Relaxed structures: P-3m1 TiTe2(0001) on F-43m ZnS(111)A

4 cells of TiTe2(0001) on 4 of ZnS(111)A, with [2-1-10] along [10-1]; the film is strained by +0.4% and +0.4% in the plane and −0.2% along its normal. The learned potential PET-MAD placed the film on the substrate, for up to three pairs of terminations. DFT then relaxed up to 6 Å on each side of the interface, with the rest of the substrate held and the rest of the film rigid, and the same atoms of each slab alone.

The strained slab of P-3m1 TiTe2(0001) alone (16 Te and 8 Ti atoms), relaxed in r2SCAN+rVV10:
24
Lattice="7.595 0 0 -3.7975 6.5775 0 0 0 23.04" pbc="T T F"
Te 3.795 0.004 6.502
Te 7.592 0.002 6.502
Te -1.901 3.292 6.502
Te 1.895 3.291 6.502
Ti 1.898 1.099 8.208
Ti 5.694 1.097 8.207
Ti -0.002 4.385 8.207
Ti 3.796 4.389 8.207
Te 0.001 2.194 9.892
Te 3.798 2.193 9.892
Te -1.898 5.481 9.892
Te 1.9 5.482 9.892
Te 0.011 0.007 13.09
Te 3.808 0.007 13.09
Te -1.888 3.296 13.09
Te 1.909 3.296 13.09
Ti 1.906 1.091 14.79
Ti 5.703 1.091 14.79
Ti 0.007 4.38 14.79
Ti 3.804 4.38 14.79
Te 0.012 2.196 16.498
Te 3.809 2.196 16.498
Te -1.887 5.485 16.498
Te 1.911 5.485 16.498

The interface (32 S, 16 Te, 8 Ti and 32 Zn atoms), relaxed in r2SCAN+rVV10:
88
Lattice="7.595 0 0 -3.7975 6.5775 0 0 0 50.4" pbc="T T F"
S 1.9 1.062 7.416
S -0.032 4.409 7.418
S 3.834 4.409 7.417
Zn 3.415 2.419 8.348
Zn 1.9 5.043 8.349
Zn -1.897 5.488 8.291
Zn 0.385 2.419 8.35
S -0.017 2.185 10.614
S 3.81 2.186 10.612
S -1.898 5.483 10.636
S 1.898 5.5 10.613
Zn -1.901 3.311 11.392
Zn 1.896 3.291 11.404
Zn -3.78 6.568 11.393
Zn -0.018 6.57 11.392
S 0 0 13.721
S 3.798 0 13.721
S -1.899 3.289 13.721
S 1.899 3.289 13.721
Zn 1.899 1.096 14.496
Zn 5.696 1.096 14.496
Zn 0 4.385 14.496
Zn 3.797 4.385 14.496
S 1.899 1.096 16.822
S 5.696 1.096 16.822
S 0 4.385 16.822
S 3.797 4.385 16.822
Zn 0 2.192 17.597
Zn 3.797 2.192 17.597
Zn -1.899 5.481 17.597
Zn 1.899 5.481 17.597
S 0 2.192 19.923
S 3.797 2.192 19.923
S -1.899 5.481 19.923
S 1.899 5.481 19.923
Zn 0 0 20.698
Zn 3.798 0 20.698
Zn -1.899 3.289 20.698
Zn 1.899 3.289 20.698
S 0 0 23.023
S 3.798 0 23.023
S -1.899 3.289 23.023
S 1.899 3.289 23.023
Zn 1.899 1.096 23.798
Zn 5.696 1.096 23.798
Zn 0 4.385 23.798
Zn 3.797 4.385 23.798
S 1.851 1.08 26.148
S 5.732 1.113 26.078
S -0.035 4.346 26.148
S 3.804 4.385 26.121
Zn 3.803 2.153 26.774
Zn 1.871 5.5 26.776
Zn -1.903 5.475 26.976
Zn -0.025 2.174 27.05
S 3.82 2.124 29.059
S 1.857 5.527 29.06
S -0.101 2.127 29.436
S -1.873 5.49 29.351
Zn 1.857 3.259 29.754
Zn 3.86 0.03 29.994
Zn 5.521 3.324 30.198
Zn 3.747 6.397 30.205
S 3.205 4.036 31.405
Te 4.435 0.362 32.8
Te 0.651 0.328 33.031
Te -1.282 3.673 33.023
Te 2.471 3.615 33.624
Ti 6.337 1.461 34.696
Ti 2.687 1.158 34.775
Ti 0.451 5.025 34.775
Ti 4.592 4.819 34.902
Te 0.718 2.595 36.222
Te 4.487 2.508 36.428
Te 2.526 5.895 36.416
Te -1.284 5.829 36.689
Te 0.636 0.349 39.701
Te 4.433 0.349 39.701
Te -1.263 3.638 39.701
Te 2.534 3.638 39.701
Ti 2.531 1.433 41.401
Ti 6.328 1.433 41.401
Ti 0.632 4.722 41.401
Ti 4.43 4.722 41.401
Te 0.637 2.538 43.11
Te 4.434 2.538 43.11
Te -1.262 5.827 43.11
Te 2.536 5.827 43.11
